Relaxed structures from a DFT study of an O vacancy holding one H in amorphous In-Zn oxide (In:Zn = 2:1)

They can include metastable forms and reference structures, such as a clean host or a free molecule. Learned potentials proposed many of the starting structures, and made any amorphous part.

A periodic cell (HIn48O95Zn24, charge -1), relaxed in HSE06:
168
Lattice="13.0123 0 0 0 13.0123 0 0 0 13.0123" pbc="T T T"
O 8.875 8.454 0.129
O 3.749 1.371 0.551
In 3.068 12.326 0.597
O 10.71 6.399 0.705
In 9.194 2.722 0.938
In 4.249 9.353 0.863
O 7.789 11.094 0.879
Zn 5.752 4.79 0.964
O 0.912 5.678 1.031
O 2.773 7.915 0.971
Zn 7.321 0.106 1.108
O 7.167 6.13 1.174
Zn 9.691 11.091 1.3
O 0.874 2.333 1.393
Zn 1.256 9.306 1.461
O 0.16 12.142 1.473
In 12.146 1.013 1.571
O 11.165 2.879 1.669
O 3.976 5.471 1.672
In 7.49 8.959 1.671
O 2.808 10.601 1.829
In 12.943 4.125 2.074
O 5.596 12.648 2.201
O 10.434 12.696 2.238
O 8.105 1.393 2.34
O 10.793 9.78 2.31
O 5.613 3.181 2.363
In 11.145 7.355 2.448
In 4.562 1.354 2.558
O 8.673 4.023 2.56
In 2.173 6.716 2.622
O 0.337 7.966 2.583
O 5.447 9.138 2.589
O 2.736 0.224 2.707
O 8.854 7.784 2.911
In 12.021 11.443 3.02
In 7.959 5.912 3.137
Zn 5.881 11.063 3.179
O 11.606 5.352 3.262
Zn 7.275 2.804 3.365
Zn 10.464 3.796 3.429
In 4.398 4.455 3.545
O 7.726 10.295 3.516
Zn 9.353 0.608 3.634
O 12.588 0.632 3.739
In 1.511 1.536 3.829
In 2.625 11.489 3.795
O 0.53 3.345 3.936
O 0.786 10.555 4.006
O 2.612 5.352 4.11
O 6.144 5.532 4.093
In 9.706 9.453 4.103
O 3.692 2.448 4.201
Zn 4.472 8.747 4.276
O 2.613 7.991 4.368
O 11.215 8.004 4.473
O 10.142 2.28 4.624
O 4.359 10.725 4.606
In 0.415 8.38 4.651
O 11.213 11.004 4.881
O 8.926 5.583 5.014
O 7.02 2.623 5.249
Zn 0.859 4.688 5.186
O 8.557 12.629 5.151
Zn 7.506 10.867 5.347
Zn 11.819 1.533 5.38
O 1.76 12.992 5.385
In 10.866 6.336 5.717
O 0.048 6.508 5.719
O 5.05 7.562 5.819
In 0.093 11.51 5.816
O 5.451 0.212 5.859
In 3.24 6.434 5.893
In 4.897 2.307 5.974
In 8.987 3.635 5.995
O 9.053 9.814 6.014
In 6.494 5.792 6.124
O 4.652 4.578 6.3
O 0.445 9.391 6.449
Zn 4.812 11.516 6.418
In 7.417 0.79 6.534
O 10.908 4.421 6.49
In 10.002 11.765 6.517
O 0.12 2.345 6.683
O 1.931 4.996 6.745
O 11.757 12.951 6.74
O 6.463 10.488 6.891
In 1.465 0.832 7.353
O 8.841 2.145 7.392
O 7.697 4.676 7.404
O 3.223 1.997 7.517
O 7.355 7.348 7.504
O 10.602 7.527 7.535
In 5.59 8.681 7.527
Zn 0.832 6.51 7.561
O 2.561 7.546 7.646
Zn 11.943 8.945 7.602
Zn 3.196 3.977 7.723
O 4.016 10.238 7.734
O 1.073 11.596 7.691
O 5.953 1.958 7.785
In 12.059 3.591 7.917
In 8.95 8.845 7.87
In 2.011 9.641 7.879
O 8.555 12.551 7.912
O 10.97 10.543 8.005
Zn 7.247 3.115 8.557
O 0.004 5.218 8.798
In 12.188 11.992 8.808
Zn 9.492 1.267 8.944
In 4.558 1.006 8.99
O 0.073 8.091 8.979
In 7.531 11.023 8.967
In 7.897 5.981 9.111
O 0.449 0.689 9.213
O 5.172 7.561 9.197
O 3.115 4.921 9.426
O 5.899 12.409 9.447
O 3.191 12.51 9.383
O 11.021 2.877 9.577
O 9.877 5.651 9.671
In 11.636 6.685 9.707
In 3.233 7.1 9.674
O 10.757 0.145 9.915
O 6.586 4.489 9.898
O 2.623 9.309 9.939
In 4.239 10.832 9.926
O 7.996 2.006 10.102
H 9.82 9.086 10.079
O 6.048 9.892 10.386
Zn 1.619 12.577 10.371
O 0.164 11.112 10.476
O 4.397 2.217 10.618
In 1.185 4.713 10.586
Zn 7.117 0.438 10.697
In 12.238 1.596 10.661
In 4.657 4.311 10.83
Zn 10.48 4.258 10.903
In 0.734 8.902 10.912
O 8.186 11.702 10.937
O 7.794 6.88 11.021
O 0.836 2.738 11.085
O 1.696 6.799 11.15
In 6.029 7.862 11.145
Zn 7.562 3.472 11.346
O 12.205 5.143 11.312
O 11.912 7.911 11.513
O 4.507 6.431 11.56
In 10.19 9.142 11.764
In 9.848 12.731 11.76
O 2.802 4.171 12.096
O 1.663 0.039 12.25
In 6.499 11.014 12.193
Zn 5.204 1.753 12.337
O 9.106 4.196 12.332
O 6.227 0.128 12.413
O 11.78 0.603 12.442
O 4.239 10.982 12.398
O 5.95 3.587 12.474
In 12.84 11.643 12.523
O 10.733 10.996 12.564
In 2.043 2.248 12.679
O 8.782 1.111 12.769
In 8.761 6.339 12.85
Zn 12.398 6.359 12.784
O 0.77 9.805 12.752
In 2.889 6.083 12.899
O 6.084 8.952 12.97

A periodic cell (HIn48O95Zn24, charge +1), relaxed in r2SCAN:
168
Lattice="13.0123 0 0 0 13.0123 0 0 0 13.0123" pbc="T T T"
O 8.841 8.519 0.014
O 10.98 6.938 0.484
O 3.819 1.469 0.585
In 3.244 12.39 0.61
In 4.251 9.342 0.805
In 9.204 2.717 0.885
O 2.708 7.952 0.885
O 7.729 11.106 0.928
Zn 5.797 4.862 0.963
Zn 7.276 0.133 1.076
O 0.998 5.559 1.09
O 7.19 6.264 1.131
Zn 9.601 11.229 1.343
Zn 1.211 9.311 1.37
O 0.223 12.117 1.478
In 12.173 1.009 1.59
O 0.984 2.29 1.571
O 11.194 2.897 1.641
In 7.496 8.889 1.612
O 4.028 5.569 1.682
O 2.752 10.569 1.715
O 5.521 12.584 2.109
In 12.995 4.053 2.186
O 10.793 9.773 2.199
O 8.075 1.394 2.31
O 10.449 12.73 2.268
O 5.622 3.226 2.351
O 8.636 4.051 2.449
In 11.224 7.374 2.506
O 5.474 9.126 2.529
In 4.624 1.364 2.585
In 2.227 6.75 2.606
O 0.37 7.951 2.577
O 2.816 0.172 2.694
O 8.961 7.78 2.87
In 12.043 11.416 2.987
In 7.98 5.947 3.098
Zn 5.954 11.047 3.13
O 11.595 5.369 3.152
Zn 7.282 2.833 3.338
Zn 10.379 3.877 3.363
In 4.397 4.474 3.547
Zn 9.347 0.654 3.618
O 7.747 10.233 3.567
In 2.675 11.418 3.749
O 12.635 0.607 3.75
In 1.59 1.494 3.809
O 6.169 5.561 4.039
O 0.802 10.545 3.987
O 0.381 3.25 4.115
O 2.543 5.31 4.073
In 9.727 9.471 4.11
O 3.658 2.453 4.179
Zn 4.55 8.728 4.233
O 2.666 8.002 4.341
O 10.148 2.319 4.529
O 11.249 8.049 4.519
In 0.475 8.404 4.642
O 4.436 10.699 4.578
O 11.194 11.034 4.837
O 9.042 5.527 4.91
Zn 11.989 1.949 5.112
O 8.503 12.648 5.093
O 7.029 2.629 5.214
Zn 0.871 4.703 5.199
Zn 7.495 10.829 5.374
O 1.823 12.957 5.395
In 10.92 6.303 5.698
O 0.09 6.519 5.699
O 5.433 0.215 5.826
O 5.078 7.562 5.763
In 0.129 11.575 5.79
In 3.249 6.436 5.861
In 4.885 2.321 5.959
In 9.015 3.618 5.965
In 6.476 5.802 6.078
O 9.15 9.884 6.105
O 4.636 4.589 6.216
O 11.003 4.342 6.394
O 0.42 9.455 6.424
Zn 4.811 11.528 6.406
In 9.961 11.867 6.427
In 7.4 0.801 6.52
O 0.088 2.183 6.726
O 1.938 4.994 6.75
O 6.501 10.499 6.95
O 11.742 12.671 6.981
O 7.698 4.665 7.326
In 1.558 0.77 7.413
O 8.889 2.12 7.372
O 7.36 7.37 7.417
O 3.255 2.039 7.511
O 10.639 7.493 7.522
In 5.546 8.679 7.501
Zn 12.017 8.848 7.527
Zn 0.877 6.48 7.579
O 2.647 7.567 7.593
Zn 3.191 3.987 7.735
O 4.023 10.264 7.721
O 1.11 11.588 7.728
O 5.989 1.984 7.758
In 12.059 3.509 7.913
In 8.946 8.8 7.904
In 2.018 9.626 7.87
O 8.577 12.536 7.904
Zn 7.303 3.12 8.531
O 11.105 10.217 8.635
O 12.986 5.162 8.78
O 0.232 7.975 8.843
Zn 9.544 1.273 8.949
In 12.301 11.984 8.908
In 4.599 1.058 8.996
In 7.859 5.982 9.028
In 7.509 11.057 8.974
O 5.189 7.497 9.141
O 0.534 0.75 9.313
O 3.179 12.573 9.291
O 3.077 4.954 9.419
O 9.835 5.543 9.511
H 11.091 9.739 9.506
O 5.905 12.458 9.467
O 11.006 2.858 9.6
In 11.531 6.712 9.56
In 3.214 7.134 9.673
O 6.576 4.482 9.846
O 10.798 0.126 9.929
In 4.222 10.884 9.917
O 2.611 9.298 9.964
O 8.038 2.05 10.091
O 6.061 9.908 10.287
Zn 1.747 12.7 10.472
O 4.381 2.245 10.645
In 1.144 4.753 10.564
O 0.353 11.131 10.585
Zn 7.132 0.508 10.726
In 12.241 1.612 10.717
In 4.663 4.344 10.802
Zn 10.467 4.286 10.844
O 11.476 8.465 10.769
In 0.628 8.884 10.819
O 7.799 6.895 10.917
O 8.163 11.748 10.923
In 6.039 7.892 11.067
O 1.615 6.828 11.198
Zn 7.599 3.544 11.312
O 12.116 5.362 11.264
O 0.657 2.898 11.361
O 4.496 6.475 11.515
In 9.848 12.708 11.748
O 2.831 4.193 12.078
In 6.527 11.013 12.157
O 1.726 0.097 12.331
O 9.152 4.302 12.327
O 4.243 10.993 12.308
O 6.191 0.15 12.405
Zn 5.259 1.838 12.35
O 11.789 0.603 12.488
O 6.006 3.667 12.468
In 12.847 11.658 12.549
O 8.754 1.12 12.719
In 8.756 6.432 12.724
In 10.844 8.975 12.692
O 10.732 11.065 12.661
In 2.074 2.301 12.753
O 0.085 9.452 12.836
In 2.927 6.097 12.881
Zn 12.597 6.096 12.911
O 6.082 8.965 12.898

A periodic cell (HIn48O95Zn24, charge +1), relaxed in HSE06:
168
Lattice="13.0123 0 0 0 13.0123 0 0 0 13.0123" pbc="T T T"
O 8.844 8.492 0.032
O 11.01 6.978 0.497
O 3.798 1.449 0.57
In 3.2 12.383 0.598
In 4.257 9.351 0.816
In 9.221 2.721 0.891
O 2.734 7.941 0.897
O 7.734 11.101 0.922
Zn 5.792 4.843 0.961
Zn 7.287 0.146 1.077
O 1.014 5.55 1.098
O 7.179 6.25 1.14
Zn 1.215 9.286 1.352
Zn 9.611 11.232 1.351
O 0.971 2.288 1.545
O 0.195 12.109 1.472
In 12.163 1.006 1.574
O 11.197 2.891 1.63
In 7.501 8.91 1.617
O 4.023 5.556 1.689
O 2.743 10.57 1.71
O 5.56 12.627 2.147
In 12.988 4.036 2.168
O 10.79 9.789 2.225
O 8.098 1.412 2.303
O 10.455 12.735 2.275
O 5.61 3.221 2.357
O 8.619 4.066 2.417
In 11.235 7.373 2.511
O 5.476 9.139 2.532
In 4.606 1.369 2.564
In 2.228 6.738 2.605
O 0.384 7.949 2.59
O 2.811 0.168 2.691
O 8.941 7.782 2.878
In 12.038 11.437 3.003
O 11.632 5.372 3.098
In 7.97 5.95 3.1
Zn 5.952 11.058 3.128
Zn 7.285 2.837 3.332
Zn 10.341 3.955 3.379
Zn 9.357 0.68 3.622
In 4.409 4.472 3.552
O 7.754 10.24 3.565
O 12.633 0.634 3.719
In 2.656 11.415 3.729
In 1.584 1.484 3.796
O 0.799 10.553 4.003
O 0.416 3.255 4.097
O 2.579 5.324 4.08
O 6.191 5.54 4.076
In 9.733 9.468 4.104
O 3.67 2.441 4.174
Zn 4.533 8.736 4.237
O 2.656 7.993 4.341
O 10.153 2.359 4.527
O 11.247 8.037 4.511
In 0.473 8.403 4.644
O 4.404 10.707 4.565
O 9.153 5.454 4.818
O 11.209 11.037 4.846
Zn 11.998 1.981 5.081
O 8.524 12.662 5.104
O 7.029 2.616 5.212
Zn 0.891 4.712 5.185
Zn 7.523 10.838 5.377
O 1.783 12.975 5.393
In 10.925 6.31 5.72
O 0.084 6.519 5.696
O 5.451 0.206 5.848
O 5.057 7.552 5.778
In 0.134 11.552 5.809
In 3.23 6.447 5.867
In 4.888 2.294 5.951
In 9.022 3.613 5.973
In 6.421 5.778 6.117
O 9.17 9.883 6.092
O 4.624 4.571 6.228
O 0.43 9.439 6.432
Zn 4.824 11.507 6.394
In 9.967 11.866 6.426
In 7.405 0.802 6.525
O 10.981 4.37 6.451
O 0.051 2.2 6.734
O 1.943 5 6.746
O 6.498 10.469 6.928
O 11.75 12.638 6.99
O 7.711 4.679 7.309
In 1.515 0.795 7.388
O 8.875 2.123 7.376
O 7.34 7.347 7.434
O 3.239 2.014 7.506
O 10.617 7.503 7.515
In 5.549 8.673 7.499
Zn 12.014 8.845 7.541
Zn 0.869 6.468 7.584
O 2.628 7.566 7.603
O 5.972 1.986 7.75
Zn 3.19 3.977 7.731
O 4.026 10.251 7.723
O 1.123 11.586 7.729
In 12.048 3.519 7.934
In 8.924 8.804 7.887
In 2.028 9.629 7.868
O 8.575 12.523 7.889
Zn 7.287 3.12 8.522
O 11.124 10.216 8.651
O 12.992 5.15 8.797
O 0.21 7.952 8.858
In 12.301 11.98 8.91
In 4.595 1.041 8.981
Zn 9.537 1.285 8.96
In 7.875 5.978 9.035
In 7.528 11.047 8.979
O 5.155 7.556 9.162
O 0.531 0.738 9.299
O 3.08 4.955 9.421
O 5.922 12.453 9.431
O 3.212 12.552 9.353
O 9.841 5.573 9.542
H 11.1 9.736 9.513
O 11.021 2.862 9.622
In 11.543 6.71 9.579
In 3.202 7.134 9.678
O 6.581 4.494 9.833
O 10.8 0.129 9.929
In 4.239 10.864 9.901
O 2.59 9.302 9.956
O 8.026 2.05 10.089
O 6.057 9.926 10.321
Zn 1.732 12.678 10.463
O 4.414 2.254 10.605
In 1.153 4.754 10.572
O 0.333 11.133 10.591
Zn 7.129 0.491 10.701
In 12.252 1.601 10.71
In 4.664 4.344 10.793
O 11.479 8.463 10.774
In 0.621 8.89 10.811
Zn 10.485 4.303 10.863
O 7.769 6.897 10.917
O 8.166 11.746 10.925
In 6.025 7.904 11.075
O 1.628 6.827 11.201
O 0.679 2.883 11.324
Zn 7.59 3.541 11.31
O 12.14 5.369 11.278
O 4.495 6.47 11.511
In 9.849 12.706 11.74
O 2.829 4.189 12.077
In 6.522 11.027 12.169
O 1.71 0.096 12.325
Zn 5.234 1.827 12.329
O 9.141 4.316 12.328
O 6.21 0.161 12.399
O 4.252 11 12.351
O 11.797 0.592 12.472
O 5.988 3.664 12.451
In 12.828 11.647 12.55
O 8.797 1.127 12.724
In 2.06 2.3 12.746
In 8.709 6.427 12.722
In 10.829 8.971 12.676
O 10.72 11.057 12.655
O 0.091 9.453 12.82
In 2.942 6.088 12.884
Zn 12.615 6.126 12.922
O 6.079 8.967 12.906

A periodic cell (HIn48O95Zn24, charge +1), relaxed in r2SCAN:
168
Lattice="13.0123 0 0 0 13.0123 0 0 0 13.0123" pbc="T T T"
O 10.983 6.868 0.541
O 3.791 1.439 0.553
In 3.162 12.382 0.598
In 4.251 9.359 0.819
In 9.226 2.687 0.926
O 2.716 7.96 0.881
O 7.734 11.09 0.882
Zn 5.782 4.84 0.967
Zn 7.268 0.136 1.082
O 0.994 5.6 1.059
O 7.219 6.194 1.125
Zn 9.597 11.269 1.32
O 0.956 2.289 1.441
Zn 1.22 9.325 1.403
O 0.223 12.12 1.438
In 12.2 1.002 1.579
In 7.517 8.907 1.576
O 11.207 2.869 1.653
O 4.023 5.551 1.665
O 2.761 10.582 1.732
In 0.024 4.052 2.132
O 10.801 9.754 2.116
O 5.545 12.605 2.128
O 8.101 1.368 2.328
O 5.633 3.211 2.34
O 10.458 12.727 2.265
O 8.714 4.02 2.531
O 5.486 9.125 2.52
In 4.592 1.363 2.566
In 2.257 6.752 2.605
In 11.268 7.269 2.552
O 0.378 7.929 2.58
O 2.781 0.195 2.694
O 8.973 7.75 2.796
In 12.051 11.401 2.955
In 8.004 5.917 3.114
Zn 5.957 11.05 3.123
O 11.604 5.289 3.183
Zn 7.288 2.811 3.332
Zn 10.498 3.719 3.418
O 7.762 10.24 3.501
In 4.409 4.465 3.551
Zn 9.348 0.598 3.652
O 12.646 0.563 3.751
In 2.68 11.44 3.764
In 1.57 1.5 3.873
O 0.811 10.532 3.946
O 0.485 3.279 4.017
O 6.162 5.58 4.011
O 2.582 5.332 4.08
In 9.724 9.442 4.05
O 3.685 2.45 4.188
Zn 4.56 8.737 4.23
O 2.684 8.011 4.335
O 11.235 8.023 4.509
O 10.166 2.235 4.614
In 0.485 8.381 4.638
O 4.449 10.711 4.571
O 11.19 10.965 4.794
O 8.927 5.622 5.018
O 8.531 12.595 5.125
O 7.048 2.631 5.21
Zn 0.883 4.673 5.187
Zn 7.496 10.815 5.34
Zn 11.863 1.509 5.364
O 1.845 12.929 5.399
In 10.885 6.334 5.75
O 0.067 6.496 5.679
O 5.449 0.228 5.848
O 5.102 7.582 5.769
In 0.113 11.537 5.752
In 3.277 6.434 5.86
In 4.914 2.336 5.959
In 8.994 3.627 5.958
In 6.53 5.849 6.041
O 9.06 9.784 6.01
O 4.663 4.61 6.206
O 0.448 9.432 6.393
Zn 4.812 11.539 6.402
In 7.426 0.792 6.516
O 10.929 4.392 6.457
In 10.003 11.74 6.478
O 0.186 2.259 6.674
O 1.937 5.013 6.742
O 11.746 12.913 6.709
O 6.498 10.524 6.946
O 7.671 4.675 7.341
In 1.559 0.757 7.403
O 8.852 2.154 7.384
O 7.383 7.421 7.447
O 3.254 2.043 7.492
Zn 0.853 6.529 7.531
In 5.561 8.702 7.505
O 10.665 7.502 7.583
O 2.627 7.571 7.581
Zn 11.989 8.966 7.565
Zn 3.194 3.99 7.702
O 4.005 10.27 7.713
O 1.032 11.58 7.698
O 5.992 2.009 7.771
In 12.113 3.533 7.865
In 9.031 8.891 7.908
In 1.99 9.632 7.869
O 8.575 12.555 7.902
O 10.941 10.499 8.029
Zn 7.286 3.155 8.555
O 12.984 5.222 8.751
O 0.217 8.078 8.831
In 12.19 11.979 8.806
Zn 9.515 1.285 8.924
In 4.578 1.073 8.971
In 7.889 6.022 8.969
In 7.492 11.093 8.958
O 5.159 7.497 9.132
O 0.443 0.698 9.234
O 3.132 12.596 9.237
O 3.103 4.953 9.396
O 11.012 2.891 9.542
O 5.865 12.469 9.478
In 11.561 6.718 9.564
In 3.17 7.131 9.638
O 9.782 5.665 9.692
O 10.758 0.144 9.896
O 6.648 4.606 9.927
In 4.193 10.914 9.891
O 2.606 9.316 9.969
O 8.02 2.079 10.098
O 6.035 9.922 10.271
Zn 1.657 12.646 10.385
In 1.168 4.733 10.522
O 0.247 11.117 10.513
O 4.413 2.263 10.624
Zn 7.113 0.532 10.719
In 12.219 1.614 10.664
Zn 10.48 4.266 10.837
In 4.675 4.354 10.795
In 0.61 8.91 10.827
O 7.822 7.114 10.933
O 8.133 11.77 10.909
H 8.382 7.912 11.004
O 11.59 8.237 10.995
O 0.779 2.801 11.143
In 5.886 7.939 11.065
O 1.612 6.819 11.172
Zn 7.611 3.538 11.35
O 12.159 5.243 11.259
O 4.485 6.461 11.525
In 9.831 12.716 11.725
O 2.825 4.193 12.057
In 6.492 11.044 12.141
O 1.699 0.054 12.252
Zn 5.244 1.836 12.347
O 4.23 11 12.31
O 6.192 0.165 12.408
O 9.176 4.287 12.355
O 11.77 0.628 12.451
O 5.997 3.658 12.463
In 12.823 11.681 12.502
O 10.714 11.072 12.633
O 8.746 1.132 12.716
In 2.073 2.276 12.667
Zn 12.61 6.136 12.83
In 10.904 8.985 12.818
In 2.899 6.09 12.879
In 8.883 6.351 12.882
O 8.868 8.461 12.947
O 6.08 8.97 12.887
O 0.126 9.518 12.861

A periodic cell (HIn48O95Zn24, charge +1), relaxed in HSE06:
168
Lattice="13.0123 0 0 0 13.0123 0 0 0 13.0123" pbc="T T T"
O 3.768 1.425 0.538
O 10.982 6.884 0.564
In 3.134 12.378 0.585
In 4.255 9.37 0.831
In 9.231 2.688 0.925
O 2.739 7.954 0.895
O 7.732 11.088 0.879
Zn 5.784 4.833 0.962
Zn 7.273 0.15 1.079
O 1.001 5.606 1.061
O 7.223 6.182 1.146
Zn 9.601 11.276 1.321
O 0.924 2.291 1.381
Zn 1.225 9.307 1.39
O 0.191 12.118 1.436
In 12.189 1.001 1.564
O 11.201 2.862 1.645
In 7.518 8.922 1.58
O 4.019 5.544 1.667
O 2.751 10.59 1.729
In 0.031 4.037 2.105
O 10.796 9.772 2.124
O 5.571 12.644 2.157
O 8.114 1.387 2.32
O 5.624 3.208 2.337
O 10.459 12.733 2.271
In 4.576 1.372 2.546
O 8.705 4.034 2.505
O 5.482 9.139 2.524
In 2.258 6.746 2.605
In 11.286 7.245 2.565
O 0.386 7.927 2.593
O 2.773 0.201 2.694
O 8.954 7.752 2.8
In 12.042 11.422 2.969
O 11.643 5.272 3.146
In 8.002 5.919 3.133
Zn 5.954 11.06 3.115
Zn 7.289 2.819 3.328
Zn 10.479 3.746 3.401
In 4.419 4.463 3.545
O 7.767 10.243 3.499
Zn 9.347 0.617 3.654
O 12.641 0.591 3.729
In 2.661 11.445 3.746
In 1.564 1.487 3.875
O 0.562 3.291 3.975
O 6.181 5.548 4.05
In 9.731 9.436 4.038
O 0.806 10.548 3.961
O 2.623 5.352 4.085
O 3.714 2.446 4.187
Zn 4.538 8.749 4.236
O 2.67 8.007 4.336
O 11.232 8.009 4.498
O 10.169 2.264 4.617
In 0.484 8.383 4.642
O 4.417 10.723 4.556
O 11.199 10.96 4.798
O 9.014 5.573 4.967
O 8.55 12.601 5.137
O 7.049 2.62 5.21
Zn 0.899 4.681 5.171
Zn 7.526 10.817 5.345
Zn 11.854 1.504 5.362
O 1.814 12.947 5.399
O 0.06 6.499 5.675
In 10.887 6.338 5.771
O 5.078 7.571 5.78
In 0.114 11.52 5.768
O 5.47 0.219 5.871
In 3.259 6.443 5.867
In 4.922 2.312 5.955
In 9.005 3.625 5.966
O 9.083 9.773 5.997
In 6.471 5.815 6.081
O 4.651 4.599 6.237
O 0.456 9.421 6.399
Zn 4.827 11.518 6.388
In 7.433 0.789 6.521
O 10.916 4.412 6.505
In 10.012 11.735 6.48
O 0.152 2.282 6.686
O 1.939 5.016 6.737
O 11.756 12.905 6.694
O 6.496 10.489 6.929
O 7.682 4.679 7.329
In 1.52 0.786 7.381
O 8.842 2.153 7.384
O 3.239 2.021 7.492
Zn 0.844 6.521 7.533
O 7.356 7.386 7.457
In 5.563 8.69 7.5
O 10.644 7.513 7.583
O 2.607 7.569 7.594
Zn 11.979 8.968 7.569
Zn 3.195 3.986 7.7
O 4.005 10.254 7.71
O 1.043 11.58 7.697
O 5.974 2.008 7.767
In 12.101 3.551 7.888
In 9.001 8.886 7.889
In 1.994 9.633 7.868
O 8.574 12.541 7.891
O 10.961 10.52 8.019
Zn 7.271 3.15 8.547
O 12.987 5.223 8.768
O 0.188 8.072 8.847
In 12.193 11.982 8.802
Zn 9.507 1.295 8.933
In 4.573 1.057 8.961
In 7.91 6.008 8.97
In 7.514 11.079 8.964
O 0.445 0.684 9.222
O 5.129 7.558 9.157
O 3.165 12.572 9.295
O 3.105 4.96 9.4
O 5.883 12.461 9.443
O 11.031 2.895 9.566
In 11.57 6.723 9.577
In 3.162 7.135 9.644
O 9.796 5.681 9.695
O 10.763 0.148 9.889
O 6.646 4.614 9.909
In 4.216 10.892 9.863
O 2.586 9.325 9.961
O 8.011 2.081 10.099
O 6.03 9.936 10.311
Zn 1.647 12.614 10.374
In 1.176 4.737 10.531
O 0.223 11.114 10.517
O 4.439 2.273 10.59
Zn 7.109 0.517 10.695
In 12.236 1.604 10.655
In 4.672 4.357 10.788
In 0.602 8.919 10.824
Zn 10.496 4.285 10.851
O 7.809 7.107 10.937
O 8.136 11.769 10.911
H 8.373 7.894 11.017
O 11.609 8.208 11.036
O 0.802 2.79 11.099
In 5.887 7.944 11.08
O 1.627 6.821 11.175
Zn 7.602 3.548 11.342
O 12.182 5.244 11.273
O 4.489 6.46 11.525
In 9.835 12.715 11.71
O 2.818 4.193 12.056
O 1.687 0.041 12.246
In 6.488 11.057 12.153
Zn 5.222 1.832 12.329
O 6.205 0.178 12.399
O 11.778 0.62 12.431
O 5.981 3.662 12.446
O 9.167 4.303 12.357
O 4.244 11.005 12.36
In 12.808 11.677 12.503
In 2.06 2.271 12.645
O 10.705 11.069 12.624
O 8.785 1.127 12.723
Zn 12.613 6.175 12.829
In 10.894 8.988 12.826
In 2.909 6.086 12.88
In 8.873 6.351 12.913
O 6.077 8.967 12.9
O 0.129 9.524 12.853
O 8.868 8.447 12.958
